Relaxed structures: Pm-3n Nb3Au(100) on P4/nmm CuMnAs(001)

1 cell of Nb3Au(100) on 2 of CuMnAs(001), with [001] along [110]; the film is strained by +2.6% and +2.6% in the plane and −1.6% along its normal. The learned potential PET-MAD placed the film on the substrate, for up to three pairs of terminations. DFT then relaxed up to 6 Å on each side of the interface, with the rest of the substrate held and the rest of the film rigid, and the same atoms of each slab alone.

The interface (8 As, 5 Au, 8 Cu, 8 Mn and 15 Nb atoms), relaxed in r2SCAN+rVV10:
44
Lattice="3.7767 3.7767 0 -3.7767 3.7767 0 0 0 38.4" pbc="T T F"
As 0 0 7.159
As 0 3.777 7.159
Mn -1.888 1.888 7.634
Mn 1.888 1.888 7.634
Mn 0 0 9.643
Mn 0 3.777 9.643
As -1.888 1.888 10.118
As 1.888 1.888 10.118
Cu 0 1.888 11.773
Cu -1.888 3.777 11.773
Cu 1.888 3.777 11.773
Cu 0 5.665 11.773
As 0.003 0.003 13.45
As 0 3.776 13.444
Mn -1.888 1.889 13.884
Mn 1.895 1.894 13.909
Mn 3.76 3.76 15.942
Mn -0.009 3.767 15.952
As 1.895 1.894 16.4
As 1.828 5.604 16.381
Cu -0.063 1.934 17.916
Cu -1.842 3.713 17.916
Cu 1.903 3.706 18.176
Cu -0.071 5.679 18.175
Au 0.753 0.753 20.005
Nb -0.068 3.709 20.091
Nb 1.828 5.604 20.06
Nb 2.679 2.679 20.993
Nb -0.063 1.855 22.497
Nb -1.923 3.716 22.497
Au 0.902 4.679 22.522
Nb 2.751 2.752 23.715
Au 0.868 0.869 25.028
Nb -0.081 3.696 25.03
Nb 1.822 5.6 25.029
Nb 2.755 2.762 26.307
Nb -0.091 1.821 27.634
Nb -1.957 3.687 27.632
Au 0.866 4.643 27.564
Nb -1.021 6.522 28.857
Nb -0.054 3.72 30.068
Nb 1.794 5.566 30.068
Au -2.913 4.632 30.245
Nb 2.742 2.747 31.239

The strained slab of Pm-3n Nb3Au(100) alone (5 Au and 15 Nb atoms), relaxed in r2SCAN+rVV10:
20
Lattice="3.7767 3.7767 0 -3.7767 3.7767 0 0 0 25.6" pbc="T T F"
Au -2.899 4.652 7.154
Nb -0.073 3.697 7.276
Nb 1.828 5.606 7.276
Nb 2.762 2.766 8.332
Nb -0.099 1.853 9.646
Nb -1.93 3.679 9.647
Au 0.874 4.655 9.737
Nb 2.762 2.766 10.915
Au 0.873 0.877 12.207
Nb -0.076 3.704 12.209
Nb 1.827 5.608 12.208
Nb 2.76 2.77 13.486
Au 0.871 4.651 14.743
Nb -0.086 1.828 14.813
Nb -1.952 3.694 14.812
Nb -1.016 6.53 16.036
Nb -0.049 3.728 17.247
Nb 1.799 5.574 17.247
Au -2.908 4.64 17.424
Nb 2.747 2.755 18.418

The interface (8 As, 5 Au, 8 Cu, 8 Mn and 15 Nb atoms), relaxed in r2SCAN+rVV10:
44
Lattice="3.7767 3.7767 0 -3.7767 3.7767 0 0 0 38.4" pbc="T T F"
As 0 0 7.41
As 0 3.777 7.41
Mn -1.888 1.888 7.884
Mn 1.888 1.888 7.884
Mn 0 0 9.894
Mn 0 3.777 9.894
As -1.888 1.888 10.368
As 1.888 1.888 10.368
Cu 0 1.888 12.024
Cu -1.888 3.777 12.024
Cu 1.888 3.777 12.024
Cu 0 5.665 12.024
As -0.012 0.012 13.667
As -0.013 3.79 13.736
Mn -1.9 1.9 14.106
Mn 1.871 1.906 14.178
Mn -3.772 3.772 16.133
Mn -0.043 3.821 16.29
As -1.975 1.976 16.57
As 1.881 1.896 16.689
Cu -0.109 1.745 18.109
Cu 2.033 3.887 18.109
Cu -2.023 3.845 18.526
Cu -0.068 5.801 18.526
Nb 0.42 3.357 19.878
Nb -0.34 0.341 20.689
Nb -2.205 2.205 20.804
Au -1.387 5.163 20.849
Nb 0.565 3.213 22.256
Au -1.278 1.279 23.383
Nb -2.281 4.11 23.37
Nb -0.331 6.06 23.366
Nb 0.592 3.187 24.742
Nb -2.24 2.247 25.948
Nb -0.34 0.342 25.951
Au -1.29 5.074 25.951
Nb 0.59 3.174 27.28
Au 2.478 5.059 28.435
Nb -2.245 4.114 28.501
Nb -0.338 6.027 28.511
Nb 0.591 3.173 29.894
Nb 3.378 4.155 30.885
Nb 1.559 5.948 30.888
Au -1.304 5.045 30.979

The strained slab of Pm-3n Nb3Au(100) alone (5 Au and 15 Nb atoms), relaxed in r2SCAN+rVV10:
20
Lattice="3.7767 3.7767 0 -3.7767 3.7767 0 0 0 25.6" pbc="T T F"
Nb 0.598 3.182 7.168
Au -1.29 5.07 8.107
Nb -0.38 0.384 8.35
Nb -2.203 2.206 8.351
Nb 0.598 3.184 9.556
Nb -2.266 4.099 10.765
Nb -0.315 6.049 10.761
Au -1.29 1.297 10.882
Nb 0.595 3.188 12.16
Nb -0.341 0.348 13.373
Nb -2.241 2.252 13.37
Au -1.29 5.079 13.374
Nb 0.59 3.179 14.702
Nb -2.245 4.119 15.923
Au 2.478 5.064 15.857
Nb -0.338 6.032 15.933
Nb 0.591 3.178 17.317
Nb 3.377 4.16 18.307
Nb 1.559 5.953 18.31
Au -1.304 5.05 18.401

The interface (8 As, 5 Au, 8 Cu, 8 Mn and 15 Nb atoms), relaxed in r2SCAN+rVV10:
44
Lattice="3.7767 3.7767 0 -3.7767 3.7767 0 0 0 38.4" pbc="T T F"
Cu 0 1.888 7.17
Cu -1.888 3.777 7.17
Cu 1.888 3.777 7.17
Cu 0 5.665 7.17
As 0 0 8.826
As 0 3.777 8.826
Mn -1.888 1.888 9.3
Mn 1.888 1.888 9.3
Mn 0 0 11.31
Mn 0 3.777 11.31
As -1.888 1.888 11.784
As 1.888 1.888 11.784
Cu -0.006 1.885 13.441
Cu -1.892 3.773 13.434
Cu 1.891 3.783 13.441
Cu 0.004 5.668 13.434
As -0.004 3.779 15.09
As 0.001 7.551 15.106
Mn 1.883 1.892 15.508
Mn 1.889 5.663 15.613
Mn -0.009 3.781 17.595
Mn 3.753 3.798 17.643
As -1.873 5.646 17.956
As 1.917 5.632 18.143
Nb -1.965 3.846 19.947
Nb -0.074 5.736 19.946
Au 0.851 2.92 20.119
Nb 2.799 4.748 21.116
Nb 1.83 1.94 22.516
Nb -0.092 3.859 22.49
Au 0.885 6.661 22.473
Nb 2.766 4.779 23.704
Au 0.85 2.917 25.019
Nb -1.973 3.87 25.021
Nb -0.099 5.743 25.021
Nb 2.737 4.809 26.299
Nb 1.802 1.957 27.624
Nb -0.109 3.868 27.626
Au 0.848 6.69 27.556
Nb 2.738 4.793 28.848
Nb -2.001 3.836 30.059
Nb -0.071 5.767 30.06
Au 0.847 2.903 30.236
Nb 2.725 4.795 31.231
